Relaxed structures from a DFT study of O at the (21-31) twin boundary in hcp Ru

They can include metastable forms and reference structures, such as a clean host or a free molecule. Learned potentials proposed many of the starting structures, and made any amorphous part.

A periodic cell (ORu168), relaxed in r2SCAN with the first 24 atoms held:
169
Lattice="8.6692 6.1701 0 -6.474 6.1701 0 0 0 24.8674" pbc="T T T"
Ru -2.416 6.273 0.571
Ru 2.632 6.273 0.571
Ru 7.68 6.273 0.571
Ru -1.919 2.56 0.914
Ru 3.129 2.56 0.914
Ru 1.702 8.73 0.914
Ru -0.534 4.715 1.592
Ru 4.514 4.715 1.592
Ru 3.087 10.885 1.592
Ru 0.551 2.303 1.689
Ru -0.875 8.473 1.689
Ru 4.173 8.473 1.689
Ru -2.361 2.955 23.524
Ru 2.687 2.955 23.524
Ru -3.431 5.287 23.465
Ru 1.617 5.287 23.465
Ru 6.665 5.287 23.465
Ru 1.261 9.125 23.524
Ru 0.234 3.251 24.295
Ru -1.192 9.421 24.295
Ru 3.856 9.421 24.295
Ru -5.105 6.892 24.648
Ru -0.057 6.892 24.648
Ru 4.99 6.892 24.648
Ru -3.019 4.413 2.396
Ru 2.029 4.413 2.397
Ru 0.602 10.583 2.397
Ru -4.118 6.793 2.51
Ru 0.929 6.792 2.507
Ru 5.975 6.793 2.507
Ru -0.166 0.364 3.254
Ru -1.59 6.534 3.254
Ru 3.457 6.533 3.256
Ru -1.25 2.759 3.471
Ru 3.799 2.76 3.472
Ru 2.372 8.929 3.473
Ru 1.269 2.467 4.153
Ru -4.871 4.868 4.246
Ru -0.157 8.636 4.155
Ru 4.89 8.635 4.154
Ru 0.179 4.87 4.251
Ru 5.226 4.869 4.253
Ru -2.349 4.582 4.983
Ru 2.701 4.582 4.986
Ru 1.274 10.751 4.986
Ru -3.414 6.978 5.124
Ru 1.634 6.979 5.132
Ru 6.681 6.976 5.129
Ru 0.535 0.516 5.846
Ru 4.154 6.687 5.85
Ru -0.892 6.69 5.85
Ru -0.543 2.94 6.007
Ru -1.966 9.11 6.014
Ru 3.079 9.109 6.011
Ru 1.988 2.628 6.72
Ru 0.56 8.801 6.728
Ru 5.609 8.798 6.723
Ru -4.144 5.049 6.873
Ru 0.904 5.047 6.871
Ru 5.954 5.051 6.871
Ru -1.622 4.764 7.611
Ru 3.433 4.758 7.621
Ru 2.003 10.934 7.617
Ru 2.371 7.154 7.748
Ru 7.415 7.155 7.745
Ru -2.677 7.159 7.753
Ru -5.208 6.866 8.454
Ru -0.158 6.859 8.468
Ru 4.886 6.861 8.465
Ru 0.172 3.105 8.568
Ru -1.254 9.264 8.604
Ru 3.798 9.279 8.583
Ru -2.325 2.815 9.268
Ru 2.709 2.819 9.271
Ru 1.302 8.985 9.274
Ru -3.468 5.193 9.478
Ru 1.592 5.195 9.507
Ru 6.643 5.2 9.511
Ru -0.935 4.912 10.221
Ru 4.105 4.912 10.25
Ru 2.683 11.085 10.242
Ru -0.556 1.121 10.325
Ru 3.059 7.285 10.342
Ru -1.962 7.378 10.329
Ru 0.876 3.245 11.045
Ru -4.519 7.062 11.024
Ru 0.592 7.083 11.01
Ru 5.605 7.058 11.019
Ru -0.485 9.441 11.094
Ru 4.546 9.405 11.054
Ru -1.666 2.893 11.874
Ru 3.287 3.007 11.88
Ru 1.982 9.111 11.857
Ru -2.86 5.274 12.228
Ru 2.22 5.476 12.218
Ru 7.319 5.481 12.212
O -1.83 6.952 12.347
Ru -5.452 6.053 13.015
Ru 4.61 6.082 13.011
Ru -0.316 5.867 13.051
Ru 0.587 3.484 13.353
Ru 4.135 9.737 13.368
Ru -0.911 9.808 13.355
Ru 2.734 7.614 14.042
Ru -0.873 1.426 14.055
Ru -1.931 3.824 14.145
Ru -2.369 7.743 14.097
Ru 1.663 10.04 14.123
Ru 3.097 3.929 14.155
Ru 1.61 1.731 14.896
Ru 0.197 7.923 14.852
Ru 5.226 7.914 14.858
Ru -3.774 5.514 14.964
Ru 1.284 5.532 15.001
Ru 6.325 5.542 14.961
Ru -1.252 5.807 15.701
Ru 3.802 5.815 15.734
Ru 2.368 11.971 15.716
Ru -0.162 3.4 15.937
Ru -1.597 9.574 15.922
Ru 3.451 9.585 15.927
Ru -2.686 3.7 16.611
Ru 2.356 3.705 16.618
Ru 0.924 9.865 16.601
Ru -3.024 7.466 16.73
Ru 2.02 7.473 16.708
Ru 7.07 7.467 16.713
Ru -0.502 7.757 17.439
Ru 4.545 7.764 17.448
Ru 0.925 1.588 17.462
Ru -4.48 5.363 17.589
Ru 0.559 5.36 17.589
Ru 5.617 5.37 17.595
Ru -1.964 5.654 18.307
Ru 3.087 5.658 18.307
Ru 1.662 11.825 18.307
Ru -0.882 3.238 18.473
Ru 4.169 3.235 18.472
Ru 2.735 9.408 18.47
Ru -3.415 3.548 19.183
Ru 1.634 3.548 19.185
Ru 0.207 9.718 19.179
Ru -3.759 7.3 19.343
Ru 1.288 7.3 19.329
Ru 6.336 7.3 19.329
Ru 0.185 1.413 20.081
Ru -1.237 7.584 20.079
Ru 3.807 7.586 20.078
Ru -5.232 5.192 20.206
Ru -0.185 5.193 20.208
Ru 4.863 5.193 20.207
Ru -2.7 5.486 20.924
Ru 2.348 5.489 20.923
Ru 7.395 5.488 20.922
Ru -1.613 3.071 21.043
Ru 3.436 3.072 21.043
Ru 2.008 9.24 21.04
Ru 0.883 3.368 21.727
Ru -0.542 9.539 21.725
Ru 4.504 9.539 21.725
Ru -4.456 7.159 21.975
Ru 0.593 7.159 21.975
Ru 5.64 7.16 21.976
Ru -0.499 1.274 22.708
Ru -1.924 7.444 22.707
Ru 3.123 7.445 22.706
Ru -0.887 5.059 22.804
Ru 4.161 5.06 22.804
Ru 2.734 11.229 22.805

A periodic cell (ORu168), relaxed in r2SCAN with the first 24 atoms held:
169
Lattice="8.6692 6.1701 0 -6.474 6.1701 0 0 0 24.8674" pbc="T T T"
Ru -2.416 6.273 0.571
Ru 2.632 6.273 0.571
Ru 7.68 6.273 0.571
Ru -1.919 2.56 0.914
Ru 3.129 2.56 0.914
Ru 1.702 8.73 0.914
Ru -0.534 4.715 1.592
Ru 4.514 4.715 1.592
Ru 3.087 10.885 1.592
Ru 0.551 2.303 1.689
Ru -0.875 8.473 1.689
Ru 4.173 8.473 1.689
Ru -2.361 2.955 23.524
Ru 2.687 2.955 23.524
Ru -3.431 5.287 23.465
Ru 1.617 5.287 23.465
Ru 6.665 5.287 23.465
Ru 1.261 9.125 23.524
Ru 0.234 3.251 24.295
Ru -1.192 9.421 24.295
Ru 3.856 9.421 24.295
Ru -5.105 6.892 24.648
Ru -0.057 6.892 24.648
Ru 4.99 6.892 24.648
Ru -3.016 4.411 2.398
Ru 2.032 4.412 2.399
Ru 0.606 10.582 2.4
Ru -4.114 6.791 2.508
Ru 0.934 6.792 2.51
Ru 5.981 6.792 2.51
Ru -0.159 0.361 3.258
Ru -1.585 6.531 3.257
Ru 3.463 6.531 3.258
Ru -1.242 2.757 3.474
Ru 3.806 2.758 3.475
Ru 2.379 8.927 3.474
Ru 1.279 2.464 4.154
Ru -0.147 8.633 4.156
Ru 4.9 8.632 4.158
Ru -4.859 4.866 4.251
Ru 0.188 4.867 4.254
Ru 5.237 4.867 4.254
Ru -2.335 4.579 4.987
Ru 2.713 4.578 4.99
Ru 1.286 10.747 4.99
Ru -3.402 6.975 5.131
Ru 1.647 6.974 5.133
Ru 6.694 6.974 5.133
Ru 0.547 0.512 5.845
Ru -0.878 6.683 5.852
Ru 4.17 6.684 5.853
Ru -0.528 2.934 6.014
Ru -1.954 9.106 6.016
Ru 3.094 9.104 6.016
Ru 2.002 2.621 6.727
Ru 0.577 8.794 6.727
Ru 5.624 8.792 6.73
Ru -4.13 5.04 6.869
Ru 0.924 5.041 6.875
Ru 5.968 5.042 6.877
Ru -1.602 4.754 7.618
Ru 3.45 4.759 7.623
Ru 2.021 10.927 7.621
Ru 7.44 7.149 7.751
Ru -2.658 7.15 7.75
Ru 2.392 7.152 7.752
Ru -5.189 6.848 8.463
Ru -0.137 6.858 8.467
Ru 4.912 6.858 8.465
Ru 0.199 3.095 8.587
Ru -1.226 9.273 8.59
Ru 3.818 9.276 8.594
Ru -2.301 2.805 9.276
Ru 2.747 2.81 9.273
Ru 1.321 8.978 9.275
Ru -3.428 5.184 9.504
Ru 1.618 5.191 9.514
Ru 6.666 5.189 9.527
Ru -0.915 4.903 10.232
Ru 4.123 4.903 10.267
Ru -1.941 7.285 10.338
Ru 3.091 7.287 10.343
Ru 2.711 11.092 10.29
Ru -0.533 1.122 10.351
Ru -4.464 7.063 10.968
Ru 0.581 7.066 11.028
Ru 5.632 7.06 11.024
Ru 0.925 3.26 11.078
Ru -0.477 9.402 11.076
Ru 4.563 9.389 11.078
Ru 3.425 2.966 11.834
Ru -1.658 2.929 11.862
Ru 1.977 9.088 11.853
Ru -2.764 5.383 12.146
Ru 7.277 5.429 12.207
Ru 2.253 5.474 12.219
Ru -5.505 5.905 13.021
Ru -0.427 6.064 12.993
Ru 4.621 6.078 13.005
O -4.136 7.536 12.982
Ru 0.47 3.66 13.351
Ru 4.139 9.717 13.358
Ru -0.912 9.793 13.355
Ru -0.915 1.469 14.023
Ru 2.736 7.616 14.044
Ru -1.985 3.87 14.133
Ru 3.09 3.913 14.125
Ru -2.347 7.611 14.057
Ru 1.657 10.035 14.118
Ru 0.162 7.922 14.845
Ru 1.59 1.807 14.861
Ru 5.216 7.92 14.861
Ru -3.783 5.507 15.023
Ru 6.315 5.547 14.952
Ru 1.258 5.56 14.961
Ru -1.268 5.814 15.71
Ru 3.784 5.807 15.718
Ru 2.344 11.984 15.705
Ru -0.184 3.406 15.923
Ru -1.611 9.574 15.919
Ru 3.437 9.583 15.93
Ru -2.702 3.699 16.614
Ru 2.334 3.698 16.598
Ru 0.918 9.879 16.597
Ru -3.04 7.472 16.729
Ru 2.002 7.474 16.706
Ru 7.058 7.471 16.711
Ru 0.907 1.59 17.45
Ru -0.518 7.767 17.44
Ru 4.532 7.76 17.443
Ru -4.502 5.364 17.587
Ru 0.55 5.368 17.581
Ru 5.6 5.365 17.583
Ru -1.971 5.656 18.304
Ru 3.075 5.662 18.303
Ru 1.647 11.827 18.305
Ru -0.895 3.239 18.469
Ru 4.153 3.242 18.466
Ru 2.723 9.41 18.466
Ru -3.426 3.551 19.18
Ru 1.623 3.55 19.176
Ru 0.194 9.72 19.175
Ru -3.769 7.302 19.329
Ru 1.277 7.302 19.325
Ru 6.327 7.302 19.328
Ru 0.178 1.416 20.081
Ru -1.247 7.587 20.075
Ru 3.8 7.586 20.076
Ru -5.24 5.194 20.207
Ru -0.192 5.195 20.203
Ru 4.856 5.195 20.202
Ru -2.706 5.489 20.92
Ru 2.341 5.489 20.918
Ru 7.388 5.489 20.921
Ru -1.62 3.073 21.04
Ru 3.428 3.072 21.038
Ru 2.001 9.243 21.038
Ru 0.879 3.369 21.724
Ru -0.547 9.54 21.722
Ru 4.499 9.539 21.724
Ru -4.459 7.16 21.978
Ru 0.588 7.16 21.972
Ru 5.635 7.161 21.974
Ru -0.502 1.275 22.703
Ru -1.927 7.445 22.704
Ru 3.12 7.445 22.703
Ru -0.889 5.06 22.802
Ru 4.158 5.06 22.802
Ru 2.733 11.229 22.802

A periodic cell (ORu168), relaxed in r2SCAN with the first 24 atoms held:
169
Lattice="8.6692 6.1701 0 -6.474 6.1701 0 0 0 24.8674" pbc="T T T"
Ru -2.416 6.273 0.571
Ru 2.632 6.273 0.571
Ru 7.68 6.273 0.571
Ru -1.919 2.56 0.914
Ru 3.129 2.56 0.914
Ru 1.702 8.73 0.914
Ru -0.534 4.715 1.592
Ru 4.514 4.715 1.592
Ru 3.087 10.885 1.592
Ru 0.551 2.303 1.689
Ru -0.875 8.473 1.689
Ru 4.173 8.473 1.689
Ru -2.361 2.955 23.524
Ru 2.687 2.955 23.524
Ru -3.431 5.287 23.465
Ru 1.617 5.287 23.465
Ru 6.665 5.287 23.465
Ru 1.261 9.125 23.524
Ru 0.234 3.251 24.295
Ru -1.192 9.421 24.295
Ru 3.856 9.421 24.295
Ru -5.105 6.892 24.648
Ru -0.057 6.892 24.648
Ru 4.99 6.892 24.648
Ru -3.014 4.407 2.394
Ru 2.035 4.408 2.397
Ru 0.608 10.577 2.398
Ru -4.111 6.788 2.504
Ru 0.936 6.788 2.508
Ru 5.983 6.788 2.507
Ru -0.154 0.355 3.254
Ru -1.58 6.525 3.253
Ru 3.468 6.525 3.255
Ru -1.237 2.749 3.472
Ru 3.811 2.75 3.473
Ru 2.383 8.919 3.473
Ru 1.286 2.454 4.152
Ru -4.853 4.856 4.242
Ru 0.196 4.858 4.25
Ru 5.243 4.859 4.25
Ru -0.14 8.624 4.154
Ru 4.907 8.621 4.153
Ru -2.325 4.566 4.98
Ru 2.722 4.568 4.985
Ru 1.293 10.737 4.984
Ru -3.392 6.962 5.124
Ru 1.655 6.963 5.129
Ru 6.702 6.963 5.127
Ru 0.556 0.499 5.839
Ru -0.866 6.671 5.847
Ru 4.178 6.671 5.847
Ru -0.516 2.92 6.01
Ru -1.942 9.094 6.012
Ru 3.104 9.091 6.012
Ru 2.018 2.608 6.719
Ru 0.588 8.78 6.723
Ru 5.637 8.776 6.723
Ru -4.117 5.021 6.853
Ru 0.939 5.025 6.87
Ru 5.981 5.028 6.871
Ru -1.582 4.734 7.602
Ru 3.461 4.742 7.621
Ru 2.037 10.91 7.619
Ru -2.644 7.133 7.739
Ru 2.403 7.132 7.748
Ru 7.452 7.13 7.746
Ru -5.17 6.832 8.434
Ru -0.12 6.839 8.458
Ru 4.922 6.838 8.461
Ru 0.216 3.077 8.582
Ru 3.831 9.25 8.588
Ru -1.211 9.259 8.591
Ru -2.286 2.777 9.27
Ru 2.763 2.777 9.273
Ru 1.339 8.955 9.271
Ru -3.416 5.154 9.456
Ru 1.636 5.168 9.516
Ru 6.681 5.167 9.516
Ru -0.886 4.872 10.204
Ru -0.49 1.091 10.327
Ru 4.145 4.889 10.262
Ru -1.911 7.274 10.311
Ru 3.104 7.271 10.345
Ru 2.727 11.061 10.253
Ru -4.426 7.041 10.974
Ru 0.595 7.049 11.02
Ru 5.644 7.041 11.003
Ru 0.951 3.218 11.095
Ru -0.454 9.385 11.088
Ru 4.589 9.367 11.087
Ru 3.45 2.985 11.821
Ru -1.612 2.868 11.857
Ru 1.988 9.095 11.851
Ru -2.709 5.293 11.988
Ru 7.281 5.443 12.197
Ru 2.239 5.465 12.214
O -3.703 6.799 12.859
Ru -0.43 6.058 13.011
Ru 4.598 6.096 12.998
Ru -5.57 6.065 13.139
Ru 0.481 3.621 13.36
Ru -0.953 9.82 13.357
Ru 4.125 9.766 13.357
Ru 2.715 7.653 14.043
Ru -0.938 1.491 14.076
Ru -2.002 3.904 14.115
Ru 3.036 3.903 14.12
Ru -2.341 7.717 14.107
Ru 1.639 10.07 14.114
Ru 0.143 7.938 14.847
Ru 1.537 1.791 14.927
Ru 5.192 7.949 14.857
Ru 1.239 5.573 14.966
Ru 6.285 5.569 14.958
Ru -3.82 5.538 15.088
Ru -1.282 5.83 15.712
Ru 3.761 5.824 15.712
Ru 2.309 12.001 15.73
Ru -0.209 3.443 15.932
Ru -1.632 9.597 15.916
Ru 3.421 9.607 15.929
Ru -2.716 3.717 16.616
Ru 2.33 3.726 16.615
Ru 0.897 9.891 16.598
Ru -3.05 7.501 16.749
Ru 1.99 7.488 16.708
Ru 7.03 7.493 16.726
Ru -0.526 7.782 17.445
Ru 4.513 7.78 17.444
Ru 0.891 1.615 17.46
Ru -4.512 5.383 17.589
Ru 0.537 5.388 17.588
Ru 5.586 5.387 17.591
Ru -1.979 5.672 18.316
Ru 3.065 5.677 18.307
Ru 1.634 11.842 18.322
Ru -0.91 3.255 18.476
Ru 4.145 3.26 18.473
Ru 2.71 9.424 18.469
Ru -3.438 3.565 19.183
Ru 1.613 3.564 19.182
Ru 0.185 9.734 19.178
Ru -3.782 7.313 19.341
Ru 1.268 7.316 19.329
Ru 6.314 7.314 19.333
Ru 0.168 1.426 20.085
Ru -1.257 7.596 20.078
Ru 3.789 7.598 20.078
Ru -5.249 5.205 20.218
Ru -0.198 5.205 20.21
Ru 4.848 5.207 20.209
Ru -2.713 5.498 20.924
Ru 2.336 5.5 20.923
Ru 7.381 5.499 20.925
Ru -1.626 3.082 21.044
Ru 3.422 3.082 21.041
Ru 1.994 9.252 21.04
Ru 0.874 3.376 21.726
Ru -0.553 9.546 21.725
Ru 4.494 9.545 21.726
Ru -4.465 7.165 21.979
Ru 0.583 7.166 21.976
Ru 5.63 7.165 21.977
Ru -0.506 1.278 22.71
Ru -1.931 7.449 22.706
Ru 3.116 7.449 22.704
Ru -0.891 5.063 22.805
Ru 4.156 5.064 22.805
Ru 2.729 11.232 22.808

A periodic cell (ORu168), relaxed in r2SCAN with the first 24 atoms held:
169
Lattice="8.6692 6.1701 0 -6.474 6.1701 0 0 0 24.8674" pbc="T T T"
Ru -2.416 6.273 0.571
Ru 2.632 6.273 0.571
Ru 7.68 6.273 0.571
Ru -1.919 2.56 0.914
Ru 3.129 2.56 0.914
Ru 1.702 8.73 0.914
Ru -0.534 4.715 1.592
Ru 4.514 4.715 1.592
Ru 3.087 10.885 1.592
Ru 0.551 2.303 1.689
Ru -0.875 8.473 1.689
Ru 4.173 8.473 1.689
Ru -2.361 2.955 23.524
Ru 2.687 2.955 23.524
Ru -3.431 5.287 23.465
Ru 1.617 5.287 23.465
Ru 6.665 5.287 23.465
Ru 1.261 9.125 23.524
Ru 0.234 3.251 24.295
Ru -1.192 9.421 24.295
Ru 3.856 9.421 24.295
Ru -5.105 6.892 24.648
Ru -0.057 6.892 24.648
Ru 4.99 6.892 24.648
Ru -3.017 4.412 2.397
Ru 2.031 4.412 2.399
Ru 0.604 10.581 2.399
Ru -4.118 6.791 2.508
Ru 0.931 6.792 2.509
Ru 5.978 6.791 2.508
Ru -0.163 0.36 3.255
Ru -1.588 6.531 3.257
Ru 3.46 6.531 3.259
Ru -1.246 2.758 3.471
Ru 3.803 2.756 3.474
Ru 2.377 8.927 3.475
Ru 1.276 2.463 4.154
Ru -0.151 8.632 4.157
Ru 4.896 8.632 4.157
Ru -4.864 4.866 4.251
Ru 0.185 4.866 4.254
Ru 5.233 4.866 4.254
Ru -2.341 4.578 4.987
Ru 2.708 4.577 4.99
Ru 1.282 10.747 4.992
Ru -3.407 6.973 5.131
Ru 1.643 6.974 5.134
Ru 6.689 6.973 5.133
Ru 0.542 0.512 5.844
Ru -0.884 6.683 5.851
Ru 4.165 6.684 5.852
Ru -0.537 2.932 6.006
Ru -1.96 9.103 6.015
Ru 3.087 9.103 6.016
Ru 1.993 2.618 6.725
Ru 0.57 8.793 6.728
Ru 5.616 8.79 6.73
Ru -4.136 5.039 6.874
Ru 0.914 5.042 6.872
Ru 5.959 5.041 6.878
Ru -1.611 4.752 7.619
Ru 3.443 4.757 7.622
Ru 2.01 10.923 7.623
Ru -2.662 7.149 7.747
Ru 7.431 7.149 7.74
Ru 2.385 7.154 7.75
Ru -5.2 6.848 8.463
Ru -0.141 6.858 8.464
Ru 4.9 6.854 8.474
Ru 0.186 3.105 8.587
Ru -1.236 9.273 8.589
Ru 3.809 9.27 8.599
Ru -2.313 2.801 9.277
Ru 2.748 2.812 9.257
Ru 1.308 8.973 9.276
Ru -3.443 5.185 9.512
Ru 1.609 5.191 9.511
Ru 6.653 5.185 9.533
Ru -0.924 4.908 10.246
Ru -0.561 1.109 10.33
Ru 4.111 4.896 10.271
Ru -1.954 7.283 10.332
Ru 2.698 11.076 10.281
Ru 3.081 7.284 10.356
Ru 0.914 3.261 11.004
Ru -4.488 7.022 10.953
Ru 0.564 7.064 11.028
Ru 5.621 7.064 11.034
Ru -0.492 9.401 11.08
Ru 4.559 9.395 11.085
Ru -1.645 2.942 11.858
Ru 3.396 2.882 11.875
Ru 1.96 9.091 11.859
Ru 2.222 5.443 12.224
Ru -2.818 5.465 12.209
Ru 7.268 5.457 12.207
O 1.611 2.102 12.629
Ru -0.438 6.051 13.004
Ru 4.609 6.061 13.014
Ru -5.515 5.946 13.063
Ru 0.474 3.652 13.428
Ru 4.149 9.745 13.353
Ru -0.913 9.766 13.354
Ru 2.733 7.624 14.043
Ru -0.926 1.455 14.051
Ru -1.987 3.876 14.131
Ru 3.12 3.908 14.145
Ru -2.28 7.638 14.083
Ru 1.669 10.052 14.117
Ru 0.177 7.93 14.85
Ru 1.615 1.753 14.858
Ru 5.215 7.922 14.857
Ru -3.767 5.534 14.973
Ru 6.317 5.545 14.952
Ru 1.271 5.56 14.959
Ru -1.257 5.807 15.715
Ru 3.79 5.816 15.714
Ru 2.362 11.986 15.706
Ru -0.182 3.407 15.926
Ru -1.595 9.583 15.932
Ru 3.449 9.585 15.925
Ru -2.697 3.71 16.612
Ru 2.351 3.707 16.606
Ru 0.928 9.883 16.596
Ru -3.034 7.473 16.712
Ru 2.018 7.478 16.71
Ru 7.062 7.474 16.713
Ru 0.919 1.595 17.439
Ru -0.505 7.766 17.442
Ru 4.539 7.767 17.446
Ru -4.492 5.368 17.589
Ru 0.559 5.368 17.588
Ru 5.609 5.372 17.589
Ru -1.966 5.661 18.305
Ru 3.082 5.66 18.304
Ru 1.654 11.831 18.308
Ru -0.889 3.24 18.476
Ru 4.159 3.241 18.468
Ru 2.731 9.413 18.466
Ru -3.42 3.552 19.18
Ru 1.628 3.551 19.178
Ru 0.202 9.722 19.176
Ru -3.764 7.305 19.328
Ru 1.285 7.304 19.327
Ru 6.332 7.305 19.329
Ru 0.183 1.417 20.079
Ru -1.242 7.589 20.075
Ru 3.805 7.589 20.076
Ru -5.235 5.197 20.204
Ru -0.187 5.197 20.203
Ru 4.86 5.196 20.203
Ru -2.702 5.491 20.921
Ru 2.345 5.49 20.919
Ru 7.392 5.491 20.921
Ru -1.616 3.074 21.042
Ru 3.432 3.074 21.04
Ru 2.006 9.244 21.039
Ru 0.881 3.37 21.724
Ru -0.544 9.541 21.723
Ru 4.502 9.541 21.725
Ru -4.457 7.16 21.974
Ru 0.591 7.161 21.973
Ru 5.637 7.161 21.975
Ru -0.5 1.276 22.705
Ru -1.926 7.446 22.704
Ru 3.121 7.446 22.703
Ru -0.887 5.061 22.803
Ru 4.16 5.06 22.802
Ru 2.733 11.23 22.803

A periodic cell (ORu168), relaxed in r2SCAN with the first 24 atoms held:
169
Lattice="8.6692 6.1701 0 -6.474 6.1701 0 0 0 24.8674" pbc="T T T"
Ru -2.416 6.273 0.571
Ru 2.632 6.273 0.571
Ru 7.68 6.273 0.571
Ru -1.919 2.56 0.914
Ru 3.129 2.56 0.914
Ru 1.702 8.73 0.914
Ru -0.534 4.715 1.592
Ru 4.514 4.715 1.592
Ru 3.087 10.885 1.592
Ru 0.551 2.303 1.689
Ru -0.875 8.473 1.689
Ru 4.173 8.473 1.689
Ru -2.361 2.955 23.524
Ru 2.687 2.955 23.524
Ru -3.431 5.287 23.465
Ru 1.617 5.287 23.465
Ru 6.665 5.287 23.465
Ru 1.261 9.125 23.524
Ru 0.234 3.251 24.295
Ru -1.192 9.421 24.295
Ru 3.856 9.421 24.295
Ru -5.105 6.892 24.648
Ru -0.057 6.892 24.648
Ru 4.99 6.892 24.648
Ru -3.013 4.405 2.395
Ru 2.035 4.405 2.398
Ru 0.609 10.575 2.398
Ru -4.111 6.787 2.505
Ru 0.937 6.787 2.508
Ru 5.984 6.786 2.507
Ru -0.153 0.352 3.253
Ru -1.579 6.522 3.254
Ru 3.469 6.522 3.255
Ru -1.237 2.745 3.472
Ru 3.811 2.746 3.474
Ru 2.384 8.916 3.473
Ru 1.287 2.449 4.155
Ru -4.852 4.854 4.245
Ru 5.243 4.855 4.25
Ru -0.14 8.62 4.155
Ru 4.907 8.618 4.154
Ru 0.196 4.853 4.251
Ru -2.326 4.561 4.98
Ru 2.722 4.563 4.987
Ru 1.295 10.732 4.987
Ru -3.391 6.957 5.126
Ru 1.655 6.958 5.128
Ru 6.704 6.957 5.128
Ru 0.559 0.495 5.843
Ru -0.866 6.664 5.847
Ru 4.179 6.665 5.847
Ru -0.515 2.913 6.011
Ru -1.942 9.086 6.013
Ru 3.105 9.085 6.012
Ru 2.017 2.598 6.722
Ru 0.589 8.774 6.724
Ru 5.637 8.769 6.722
Ru -4.118 5.017 6.855
Ru 0.939 5.017 6.87
Ru 5.981 5.02 6.872
Ru -1.582 4.727 7.603
Ru 3.461 4.734 7.621
Ru 2.035 10.9 7.618
Ru -2.64 7.125 7.743
Ru 2.403 7.124 7.747
Ru 7.456 7.12 7.746
Ru -5.16 6.823 8.464
Ru -0.12 6.831 8.46
Ru 4.92 6.826 8.462
Ru 0.216 3.069 8.584
Ru 3.829 9.241 8.585
Ru -1.211 9.251 8.592
Ru -2.284 2.764 9.268
Ru 2.768 2.772 9.276
Ru 1.335 8.945 9.27
Ru -3.411 5.137 9.465
Ru 1.64 5.156 9.519
Ru 6.681 5.153 9.516
Ru -0.875 4.862 10.195
Ru -0.498 1.078 10.337
Ru 4.144 4.883 10.257
Ru -1.925 7.262 10.329
Ru 3.101 7.264 10.345
Ru 2.724 11.051 10.257
Ru -4.427 7 10.96
Ru 0.594 7.046 11.011
Ru 5.641 7.033 10.995
Ru 0.96 3.188 11.093
Ru -0.468 9.373 11.094
Ru 4.583 9.353 11.082
Ru -1.613 2.857 11.848
Ru 3.43 2.957 11.845
Ru 1.973 9.089 11.852
Ru -2.681 5.273 11.974
Ru 2.237 5.46 12.205
Ru 7.268 5.453 12.19
Ru -0.415 6.064 13.005
Ru 4.588 6.106 12.997
Ru -5.602 6.114 13.069
Ru 0.475 3.628 13.348
O -3.567 6.498 13.251
Ru 4.111 9.748 13.343
Ru -0.959 9.841 13.358
Ru 2.708 7.659 14.045
Ru -0.947 1.495 14.066
Ru -2.003 3.899 14.11
Ru 3.034 3.923 14.121
Ru -2.278 7.789 14.09
Ru 1.638 10.082 14.113
Ru 0.156 7.953 14.847
Ru 1.528 1.817 14.915
Ru 5.188 7.957 14.857
Ru -3.865 5.527 15.037
Ru 1.232 5.582 14.969
Ru 6.283 5.581 14.961
Ru -1.282 5.834 15.705
Ru 3.757 5.837 15.716
Ru 2.298 12.013 15.737
Ru -0.212 3.448 15.926
Ru -1.629 9.612 15.918
Ru 3.421 9.625 15.929
Ru -2.723 3.741 16.607
Ru 2.327 3.733 16.61
Ru 0.898 9.899 16.598
Ru 1.989 7.495 16.711
Ru 7.027 7.504 16.727
Ru -3.053 7.51 16.751
Ru -0.528 7.789 17.442
Ru 4.51 7.792 17.443
Ru 0.89 1.622 17.458
Ru -4.511 5.396 17.592
Ru 0.532 5.395 17.585
Ru 5.586 5.399 17.593
Ru -1.984 5.679 18.31
Ru 3.065 5.683 18.308
Ru 1.634 11.852 18.317
Ru -0.911 3.264 18.473
Ru 4.141 3.265 18.469
Ru 2.709 9.43 18.469
Ru -3.44 3.571 19.18
Ru 1.61 3.572 19.181
Ru 0.183 9.741 19.179
Ru -3.782 7.321 19.335
Ru 1.267 7.322 19.329
Ru 6.312 7.322 19.331
Ru 0.167 1.431 20.084
Ru -1.257 7.603 20.076
Ru 3.788 7.603 20.078
Ru -5.252 5.21 20.218
Ru -0.2 5.211 20.208
Ru 4.847 5.212 20.209
Ru -2.715 5.503 20.924
Ru 2.335 5.503 20.922
Ru 7.379 5.502 20.925
Ru -1.627 3.088 21.042
Ru 3.421 3.087 21.04
Ru 1.993 9.257 21.04
Ru 0.873 3.379 21.725
Ru -0.553 9.549 21.724
Ru 4.494 9.548 21.726
Ru -4.466 7.168 21.979
Ru 0.582 7.168 21.975
Ru 5.63 7.169 21.978
Ru -0.506 1.282 22.707
Ru -1.931 7.451 22.705
Ru 3.116 7.451 22.703
Ru -0.891 5.065 22.804
Ru 4.156 5.065 22.805
Ru 2.729 11.235 22.805
